Relaxed surfaces of Hf3BN2 (P-3m1)

Miller indices refer to the conventional cell with roughly a = 3.3 Å, c = 8.0 Å. A slab's termination, or an adsorbate's site, needn't be the most stable one. Unless it was free, the lattice is the bulk crystal's, which may come from another functional.

A (01-12) slab (4 B, 12 Hf and 8 N atoms), relaxed in r2SCAN:
24
Lattice="3.2797 0 0 0 9.811 0 0 0 22.0756" pbc="T T F"
B 0 3.234 7.36
Hf 1.64 4.973 7.589
N 0 6.668 7.572
Hf 1.64 1.56 7.682
N 0 9.717 7.676
Hf 1.64 8.17 7.765
N 1.64 1.565 9.832
B 1.64 4.905 9.832
Hf 0 3.279 9.879
Hf 0 6.53 9.923
N 1.64 8.239 9.855
Hf 0 0.015 9.967
Hf 1.64 1.629 12.108
N 0 0.079 12.243
N 0 3.216 12.22
Hf 1.64 4.925 12.153
B 0 6.55 12.244
Hf 1.64 8.177 12.197
Hf 0 3.286 14.311
Hf 0 0.084 14.394
N 1.64 1.739 14.399
N 1.64 4.787 14.504
Hf 0 6.483 14.486
B 1.64 8.222 14.715

A (01-12) slab with H added as an adsorbate (8 B, 1 H, 24 Hf and 16 N atoms), relaxed in r2SCAN with the first 24 atoms held:
49
Lattice="6.5594 0 0 0 9.811 0 0 0 22.0756" pbc="T T F"
B 0 3.234 6.11
B 3.28 3.234 6.11
Hf 1.64 4.973 6.339
Hf 4.92 4.973 6.339
N 0 6.668 6.322
N 3.28 6.668 6.322
Hf 1.64 1.56 6.432
Hf 4.92 1.56 6.432
N 0 9.717 6.426
N 3.28 9.717 6.426
Hf 1.64 8.17 6.515
Hf 4.92 8.17 6.515
N 1.64 1.565 8.582
N 4.92 1.565 8.582
Hf 0 3.279 8.629
Hf 3.28 3.279 8.629
B 1.64 4.905 8.582
B 4.92 4.905 8.582
N 1.64 8.239 8.605
N 4.92 8.239 8.605
Hf 0 0.015 8.717
Hf 3.28 0.015 8.717
Hf 0 6.53 8.673
Hf 3.28 6.53 8.673
Hf 1.64 1.634 10.853
Hf 4.92 1.641 10.856
Hf 1.64 4.915 10.89
Hf 4.92 4.931 10.902
Hf 1.64 8.178 10.941
Hf 4.92 8.173 10.949
N 3.29 0.081 11.004
N 6.549 0.081 11.004
N 0 3.221 10.968
N 3.28 3.221 10.968
B 0.002 6.553 11.001
B 3.278 6.553 11.001
Hf 0.022 0.109 13.139
Hf 3.258 0.109 13.139
N 4.92 1.747 13.144
Hf 3.284 3.288 13.055
Hf 6.555 3.288 13.055
N 1.64 1.748 13.174
N 1.64 4.824 13.246
N 4.92 4.787 13.244
Hf 0.023 6.484 13.225
Hf 3.257 6.484 13.225
B 1.64 8.234 13.439
B 4.92 8.263 13.496
H 4.92 7.343 14.371

A (01-12) slab with H added as an adsorbate (8 B, 1 H, 24 Hf and 16 N atoms), relaxed in r2SCAN with the first 24 atoms held:
49
Lattice="6.5594 0 0 0 9.811 0 0 0 22.0756" pbc="T T F"
B 0 3.234 6.11
B 3.28 3.234 6.11
Hf 1.64 4.973 6.339
Hf 4.92 4.973 6.339
N 0 6.668 6.322
N 3.28 6.668 6.322
Hf 1.64 1.56 6.432
Hf 4.92 1.56 6.432
N 0 9.717 6.426
N 3.28 9.717 6.426
Hf 1.64 8.17 6.515
Hf 4.92 8.17 6.515
N 1.64 1.565 8.582
N 4.92 1.565 8.582
Hf 0 3.279 8.629
Hf 3.28 3.279 8.629
B 1.64 4.905 8.582
B 4.92 4.905 8.582
N 1.64 8.239 8.605
N 4.92 8.239 8.605
Hf 0 0.015 8.717
Hf 3.28 0.015 8.717
Hf 0 6.53 8.673
Hf 3.28 6.53 8.673
Hf 1.645 1.633 10.852
Hf 4.915 1.633 10.852
Hf 1.643 4.922 10.901
Hf 4.916 4.922 10.901
Hf 1.637 8.179 10.949
Hf 4.923 8.179 10.949
N 0 0.08 10.992
N 3.28 0.072 11.009
N 0 3.215 10.966
N 3.28 3.218 10.971
B 0 6.547 10.997
B 3.28 6.554 11.012
Hf 0 0.099 13.126
N 1.635 1.738 13.145
N 4.924 1.738 13.145
Hf 0 3.275 13.053
Hf 3.28 3.279 13.057
Hf 3.28 0.071 13.153
N 1.634 4.777 13.247
N 4.925 4.777 13.247
Hf 0 6.445 13.224
Hf 3.28 6.486 13.25
B 1.63 8.216 13.487
B 4.93 8.216 13.487
H 0 8.222 14.09

A (01-12) slab with H added as an adsorbate (8 B, 1 H, 24 Hf and 16 N atoms), relaxed in r2SCAN with the first 24 atoms held:
49
Lattice="6.5594 0 0 0 9.811 0 0 0 22.0756" pbc="T T F"
B 0 3.234 6.11
B 3.28 3.234 6.11
Hf 1.64 4.973 6.339
Hf 4.92 4.973 6.339
N 0 6.668 6.322
N 3.28 6.668 6.322
Hf 1.64 1.56 6.432
Hf 4.92 1.56 6.432
N 0 9.717 6.426
N 3.28 9.717 6.426
Hf 1.64 8.17 6.515
Hf 4.92 8.17 6.515
N 1.64 1.565 8.582
N 4.92 1.565 8.582
Hf 0 3.279 8.629
Hf 3.28 3.279 8.629
B 1.64 4.905 8.582
B 4.92 4.905 8.582
N 1.64 8.239 8.605
N 4.92 8.239 8.605
Hf 0 0.015 8.717
Hf 3.28 0.015 8.717
Hf 0 6.53 8.673
Hf 3.28 6.53 8.673
Hf 1.618 1.659 10.884
Hf 4.941 1.659 10.884
N 0 3.196 10.937
Hf 1.623 4.904 10.918
Hf 4.936 4.904 10.918
N 0 0.085 10.995
N 3.28 0.083 10.979
N 3.28 3.213 10.977
B 0 6.545 10.995
B 3.28 6.541 10.988
Hf 1.64 8.169 10.954
Hf 4.92 8.169 10.954
Hf 3.28 0.078 13.138
N 1.666 1.72 13.108
N 4.894 1.72 13.108
Hf 3.28 3.281 13.078
Hf 0 0.089 13.163
Hf 0 6.485 13.243
Hf 3.28 6.474 13.231
Hf 0 3.298 13.312
N 1.648 4.794 13.252
N 4.912 4.795 13.252
B 1.639 8.222 13.457
B 4.92 8.222 13.457
H 0 2.982 15.166

A (01-12) slab with Cl added as an adsorbate (8 B, 1 Cl, 24 Hf and 16 N atoms), relaxed in r2SCAN with the first 24 atoms held:
49
Lattice="6.5594 0 0 0 9.811 0 0 0 22.0756" pbc="T T F"
B 0 3.234 6.11
B 3.28 3.234 6.11
Hf 1.64 4.973 6.339
Hf 4.92 4.973 6.339
N 0 6.668 6.322
N 3.28 6.668 6.322
Hf 1.64 1.56 6.432
Hf 4.92 1.56 6.432
N 0 9.717 6.426
N 3.28 9.717 6.426
Hf 1.64 8.17 6.515
Hf 4.92 8.17 6.515
N 1.64 1.565 8.582
N 4.92 1.565 8.582
Hf 0 3.279 8.629
Hf 3.28 3.279 8.629
B 1.64 4.905 8.582
B 4.92 4.905 8.582
N 1.64 8.239 8.605
N 4.92 8.239 8.605
Hf 0 0.015 8.717
Hf 3.28 0.015 8.717
Hf 0 6.53 8.673
Hf 3.28 6.53 8.673
Hf 1.621 1.651 10.881
Hf 4.938 1.651 10.881
Hf 1.624 4.906 10.918
Hf 4.936 4.906 10.918
N 0 0.08 10.995
N 3.28 0.082 10.981
N 0 3.2 10.974
N 3.28 3.211 10.975
B 0 6.546 10.994
B 3.28 6.542 10.986
Hf 1.639 8.17 10.951
Hf 4.92 8.17 10.951
Hf 3.28 0.076 13.141
N 1.665 1.717 13.1
N 4.894 1.717 13.1
Hf 3.28 3.28 13.074
Hf 0 0.081 13.163
N 1.651 4.793 13.23
N 4.909 4.793 13.23
Hf 0 6.48 13.242
Hf 3.28 6.47 13.229
Hf 0 3.285 13.311
B 1.639 8.218 13.456
B 4.92 8.218 13.456
Cl 0.001 3 15.709
